Relaxed structures from a DFT study of cyclo[CH2CH2CH2CHCH] adsorbed on Si/Ti-terminated C54-TiSi2(131) (axes a < b < c)

They can include metastable forms and reference structures, such as a clean host or a free molecule. Learned potentials proposed many of the starting structures, and made any amorphous part.

A slab (C5H8Si48Ti24), relaxed in rev-vdW-DF2 with the first 36 atoms held:
85
Lattice="11.2998 0 0 -0.3276 9.7828 0 0 0 25" pbc="T T F"
Ti 2.534 0.134 6.02
Si -0.004 1.211 6
Si 8.731 2.317 6.04
Ti 6.192 3.394 6.02
Si 3.653 4.472 6
Si 1.088 5.578 6.04
Ti 9.849 6.655 6.02
Si 7.311 7.733 6
Si 4.746 8.839 6.04
Si 6.667 0.95 6.575
Si 4.103 2.057 6.615
Ti 1.564 3.134 6.596
Si 10.325 4.211 6.575
Si 7.76 5.317 6.615
Ti 5.221 6.395 6.596
Si 2.682 7.472 6.575
Si 0.117 8.578 6.615
Ti 8.879 9.656 6.596
Si 4.083 0.167 8.302
Si 1.518 1.274 8.342
Ti 10.279 2.351 8.322
Si 7.74 3.428 8.302
Si 5.175 4.535 8.342
Ti 2.636 5.612 8.322
Si 0.098 6.689 8.302
Si 8.832 7.796 8.342
Ti 6.294 8.873 8.322
Si 8.189 1.013 8.918
Ti 5.651 2.09 8.898
Si 3.112 3.168 8.878
Si 0.547 4.274 8.918
Ti 9.308 5.351 8.898
Si 6.769 6.428 8.878
Si 4.204 7.535 8.918
Ti 1.666 8.612 8.898
Si 10.427 9.69 8.878
Si 0.503 2.384 10.636
Si 4.168 5.66 10.619
Si 7.842 8.942 10.618
Si 5.598 0.252 10.666
Ti 3.032 1.323 10.692
Si 9.239 3.529 10.684
Ti 6.694 4.596 10.685
Si 1.622 6.767 10.669
Ti 10.364 7.83 10.661
Si 7.186 2.15 11.159
Ti 2.089 4.3 11.21
Si 10.878 5.398 11.183
Ti 5.751 7.576 11.202
Si 3.253 8.652 11.161
Si 0.643 9.739 11.217
Si 4.584 3.275 11.277
Si 8.259 6.54 11.254
Ti 9.721 1.083 11.385
Ti 7.155 0.292 12.892
Si 4.688 1.296 12.895
Ti 10.771 3.555 12.911
Si 8.284 4.59 12.885
Ti 3.143 6.809 12.89
Si 9.304 8.905 12.922
Si 1.956 2.45 12.979
Si 5.617 5.751 12.963
Si 0.668 7.843 12.952
Ti 6.164 3.286 13.414
Ti 9.867 6.513 13.44
Ti 2.285 9.742 13.39
Si 3.606 4.312 13.49
Si 1.104 5.378 13.49
Si 7.256 7.57 13.493
Si 4.78 8.636 13.512
Si 0.108 0.903 13.557
Si 8.615 2.243 13.6
H 10.396 3.561 15.004
C 9.832 2.584 15.123
C 10.817 1.426 15.329
H 0.429 1.817 15.822
H 9.489 9.28 15.763
C 10.098 0.432 16.277
H 7.944 0.801 16.252
C 9.047 2.656 16.448
H 8.103 3.222 16.377
C 8.834 1.171 16.79
H 10.768 0.149 17.103
H 9.672 3.146 17.218
H 8.659 1.012 17.863

A slab (C5H8Si48Ti24), relaxed in rev-vdW-DF2 with the first 36 atoms held:
85
Lattice="11.2998 0 0 -0.3276 9.7828 0 0 0 25" pbc="T T F"
Ti 2.534 0.134 6.02
Si -0.004 1.211 6
Si 8.731 2.317 6.04
Ti 6.192 3.394 6.02
Si 3.653 4.472 6
Si 1.088 5.578 6.04
Ti 9.849 6.655 6.02
Si 7.311 7.733 6
Si 4.746 8.839 6.04
Si 6.667 0.95 6.575
Si 4.103 2.057 6.615
Ti 1.564 3.134 6.596
Si 10.325 4.211 6.575
Si 7.76 5.317 6.615
Ti 5.221 6.395 6.596
Si 2.682 7.472 6.575
Si 0.117 8.578 6.615
Ti 8.879 9.656 6.596
Si 4.083 0.167 8.302
Si 1.518 1.274 8.342
Ti 10.279 2.351 8.322
Si 7.74 3.428 8.302
Si 5.175 4.535 8.342
Ti 2.636 5.612 8.322
Si 0.098 6.689 8.302
Si 8.832 7.796 8.342
Ti 6.294 8.873 8.322
Si 8.189 1.013 8.918
Ti 5.651 2.09 8.898
Si 3.112 3.168 8.878
Si 0.547 4.274 8.918
Ti 9.308 5.351 8.898
Si 6.769 6.428 8.878
Si 4.204 7.535 8.918
Ti 1.666 8.612 8.898
Si 10.427 9.69 8.878
Si 0.511 2.399 10.619
Si 4.185 5.681 10.619
Si 7.818 8.906 10.636
Si 5.582 0.268 10.684
Ti 3.037 1.335 10.685
Si 9.265 3.506 10.669
Ti 6.707 4.57 10.662
Si 1.614 6.774 10.666
Ti 10.347 7.845 10.691
Ti 9.732 1.039 11.209
Si 7.221 2.137 11.182
Ti 2.094 4.315 11.202
Si 10.895 5.391 11.161
Si 8.286 6.478 11.218
Si 3.201 8.672 11.159
Si 0.927 0.014 11.277
Si 4.601 3.28 11.254
Ti 5.736 7.605 11.387
Ti 7.114 0.294 12.91
Si 4.627 1.329 12.885
Ti 10.786 3.549 12.89
Si 5.648 5.645 12.925
Ti 3.171 6.814 12.893
Si 0.704 7.818 12.895
Si 1.96 2.49 12.963
Si 8.311 4.582 12.951
Si 9.272 8.972 12.977
Ti 2.507 0.025 13.414
Ti 6.21 3.252 13.439
Ti 9.928 6.481 13.39
Si 11.248 1.051 13.489
Si 8.747 2.117 13.49
Si 3.599 4.309 13.492
Si 1.123 5.376 13.512
Si 7.425 7.427 13.557
Si 4.63 8.765 13.604
H 6.743 0.306 14.999
C 5.851 9.112 15.122
C 6.838 7.956 15.329
H 5.833 6.032 15.765
H 7.75 8.349 15.819
C 6.123 6.964 16.28
H 3.969 7.334 16.282
H 4.129 9.754 16.384
C 5.074 9.19 16.451
C 4.866 7.707 16.804
H 6.798 6.675 17.1
H 5.703 9.685 17.214
H 4.705 7.556 17.881

A slab (C5H8Si48Ti24), relaxed in rev-vdW-DF2 with the first 36 atoms held:
85
Lattice="11.2998 0 0 -0.3276 9.7828 0 0 0 25" pbc="T T F"
Ti 2.534 0.134 6.02
Si -0.004 1.211 6
Si 8.731 2.317 6.04
Ti 6.192 3.394 6.02
Si 3.653 4.472 6
Si 1.088 5.578 6.04
Ti 9.849 6.655 6.02
Si 7.311 7.733 6
Si 4.746 8.839 6.04
Si 6.667 0.95 6.575
Si 4.103 2.057 6.615
Ti 1.564 3.134 6.596
Si 10.325 4.211 6.575
Si 7.76 5.317 6.615
Ti 5.221 6.395 6.596
Si 2.682 7.472 6.575
Si 0.117 8.578 6.615
Ti 8.879 9.656 6.596
Si 4.083 0.167 8.302
Si 1.518 1.274 8.342
Ti 10.279 2.351 8.322
Si 7.74 3.428 8.302
Si 5.175 4.535 8.342
Ti 2.636 5.612 8.322
Si 0.098 6.689 8.302
Si 8.832 7.796 8.342
Ti 6.294 8.873 8.322
Si 8.189 1.013 8.918
Ti 5.651 2.09 8.898
Si 3.112 3.168 8.878
Si 0.547 4.274 8.918
Ti 9.308 5.351 8.898
Si 6.769 6.428 8.878
Si 4.204 7.535 8.918
Ti 1.666 8.612 8.898
Si 10.427 9.69 8.878
Si 5.613 0.233 10.645
Si 0.494 2.4 10.592
Si 4.156 5.649 10.626
Si 7.826 8.9 10.607
Ti 3.036 1.333 10.703
Si 9.248 3.531 10.684
Ti 6.695 4.6 10.685
Si 1.608 6.784 10.705
Ti 10.357 7.85 10.672
Ti 9.714 1.046 11.197
Si 7.224 2.147 11.156
Si 10.881 5.425 11.184
Ti 5.747 7.54 11.218
Si 3.233 8.684 11.215
Si 4.601 3.266 11.336
Ti 2.084 4.291 11.309
Si 8.269 6.521 11.272
Si 0.609 9.779 11.257
Si 4.746 1.231 12.771
Ti 7.146 0.264 12.862
Ti 10.781 3.55 12.872
Si 8.332 4.556 12.916
Ti 3.152 6.843 12.904
Si 9.297 8.986 12.943
Si 1.863 2.398 12.965
Si 0.706 7.882 12.963
Si 5.671 5.737 13.055
Ti 6.249 3.229 13.44
Ti 9.866 6.542 13.447
Ti 2.589 0.101 13.508
Si 11.162 1.06 13.468
Si 8.728 2.127 13.493
Si 3.687 4.399 13.468
Si 1.019 5.469 13.513
Si 7.294 7.573 13.504
Si 4.833 8.58 13.549
C 2.538 2.208 14.929
H 5.462 2.239 15.134
C 3.535 3.387 15.133
H 3.582 0.168 15.265
H 1.552 2.496 15.332
C 3.058 1.029 15.794
C 4.763 2.778 15.83
H 3.08 4.093 15.853
H 2.255 0.566 16.388
H 5.339 3.506 16.421
C 4.167 1.643 16.682
H 4.915 0.899 16.996
H 3.707 2.072 17.585

A slab (C5H8Si48Ti24), relaxed in rev-vdW-DF2 with the first 36 atoms held:
85
Lattice="11.2998 0 0 -0.3276 9.7828 0 0 0 25" pbc="T T F"
Ti 2.534 0.134 6.02
Si -0.004 1.211 6
Si 8.731 2.317 6.04
Ti 6.192 3.394 6.02
Si 3.653 4.472 6
Si 1.088 5.578 6.04
Ti 9.849 6.655 6.02
Si 7.311 7.733 6
Si 4.746 8.839 6.04
Si 6.667 0.95 6.575
Si 4.103 2.057 6.615
Ti 1.564 3.134 6.596
Si 10.325 4.211 6.575
Si 7.76 5.317 6.615
Ti 5.221 6.395 6.596
Si 2.682 7.472 6.575
Si 0.117 8.578 6.615
Ti 8.879 9.656 6.596
Si 4.083 0.167 8.302
Si 1.518 1.274 8.342
Ti 10.279 2.351 8.322
Si 7.74 3.428 8.302
Si 5.175 4.535 8.342
Ti 2.636 5.612 8.322
Si 0.098 6.689 8.302
Si 8.832 7.796 8.342
Ti 6.294 8.873 8.322
Si 8.189 1.013 8.918
Ti 5.651 2.09 8.898
Si 3.112 3.168 8.878
Si 0.547 4.274 8.918
Ti 9.308 5.351 8.898
Si 6.769 6.428 8.878
Si 4.204 7.535 8.918
Ti 1.666 8.612 8.898
Si 10.427 9.69 8.878
Si 0.527 2.42 10.618
Si 4.16 5.645 10.636
Si 7.825 8.921 10.619
Si 5.607 0.245 10.669
Ti 3.049 1.308 10.661
Si 9.255 3.513 10.666
Ti 6.689 4.584 10.692
Si 1.597 6.79 10.684
Ti 10.352 7.857 10.685
Ti 9.736 1.054 11.202
Si 7.238 2.13 11.161
Si 4.628 3.217 11.217
Si 10.843 5.41 11.158
Ti 5.746 7.56 11.21
Si 3.236 8.659 11.183
Si 0.944 0.018 11.254
Si 8.242 6.536 11.277
Ti 2.078 4.343 11.385
Ti 7.128 0.287 12.89
Si 1.989 2.382 12.921
Ti 10.813 3.553 12.892
Si 8.345 4.556 12.895
Ti 3.128 6.816 12.911
Si 0.642 7.851 12.886
Si 4.653 1.321 12.952
Si 5.613 5.711 12.98
Si 9.275 9.012 12.964
Ti 6.269 3.22 13.39
Ti 9.821 6.547 13.413
Ti 2.224 9.773 13.44
Si 11.241 1.048 13.493
Si 8.765 2.114 13.512
Si 7.263 7.573 13.489
Si 4.762 8.639 13.49
Si 3.765 4.163 13.556
Si 0.972 5.503 13.599
H 2.753 6.817 15.006
C 2.188 5.841 15.123
C 3.173 4.682 15.328
H 2.171 2.753 15.757
H 4.084 5.072 15.823
H 0.298 4.058 16.244
C 2.452 3.687 16.273
C 1.402 5.91 16.447
H 0.459 6.478 16.377
C 1.187 4.426 16.785
H 3.12 3.401 17.1
H 2.026 6.398 17.219
H 1.009 4.264 17.858

A slab (C5H8Si48Ti24), relaxed in rev-vdW-DF2 with the first 36 atoms held:
85
Lattice="11.2998 0 0 -0.3276 9.7828 0 0 0 25" pbc="T T F"
Ti 2.534 0.134 6.02
Si -0.004 1.211 6
Si 8.731 2.317 6.04
Ti 6.192 3.394 6.02
Si 3.653 4.472 6
Si 1.088 5.578 6.04
Ti 9.849 6.655 6.02
Si 7.311 7.733 6
Si 4.746 8.839 6.04
Si 6.667 0.95 6.575
Si 4.103 2.057 6.615
Ti 1.564 3.134 6.596
Si 10.325 4.211 6.575
Si 7.76 5.317 6.615
Ti 5.221 6.395 6.596
Si 2.682 7.472 6.575
Si 0.117 8.578 6.615
Ti 8.879 9.656 6.596
Si 4.083 0.167 8.302
Si 1.518 1.274 8.342
Ti 10.279 2.351 8.322
Si 7.74 3.428 8.302
Si 5.175 4.535 8.342
Ti 2.636 5.612 8.322
Si 0.098 6.689 8.302
Si 8.832 7.796 8.342
Ti 6.294 8.873 8.322
Si 8.189 1.013 8.918
Ti 5.651 2.09 8.898
Si 3.112 3.168 8.878
Si 0.547 4.274 8.918
Ti 9.308 5.351 8.898
Si 6.769 6.428 8.878
Si 4.204 7.535 8.918
Ti 1.666 8.612 8.898
Si 10.427 9.69 8.878
Si 0.536 2.411 10.615
Si 4.16 5.635 10.625
Si 7.826 8.919 10.621
Si 5.61 0.25 10.669
Ti 3.053 1.313 10.651
Si 9.25 3.511 10.66
Ti 6.68 4.586 10.696
Si 1.597 6.795 10.684
Ti 10.356 7.853 10.703
Ti 9.734 1.055 11.207
Si 7.231 2.136 11.166
Si 10.842 5.403 11.163
Ti 5.741 7.56 11.206
Si 3.24 8.677 11.167
Si 0.95 0.017 11.271
Si 4.612 3.223 11.259
Si 8.238 6.533 11.281
Ti 2.067 4.349 11.412
Ti 3.161 6.841 12.845
Ti 7.136 0.294 12.888
Si 2 2.364 12.913
Ti 10.809 3.533 12.875
Si 8.345 4.548 12.899
Si 0.677 7.801 12.929
Si 4.649 1.331 12.966
Si 5.617 5.729 13.012
Si 9.288 9.008 12.97
Ti 6.263 3.229 13.402
Ti 9.815 6.536 13.419
Ti 2.238 9.76 13.438
Si 11.24 1.038 13.506
Si 8.762 2.119 13.517
Si 7.26 7.572 13.487
Si 4.787 8.645 13.48
Si 3.733 4.27 13.575
Si 0.97 5.457 13.699
H 2.893 7.235 15.28
C 3.106 4.408 15.415
C 1.838 5.309 15.449
H 2.857 3.383 15.733
H 4.98 5.502 15.834
C 2.349 6.631 16.045
H 1.096 4.876 16.146
C 4.133 5.059 16.388
H 1.54 7.275 16.424
H 4.557 4.323 17.088
C 3.363 6.185 17.102
H 4.019 6.998 17.446
H 2.823 5.79 17.98
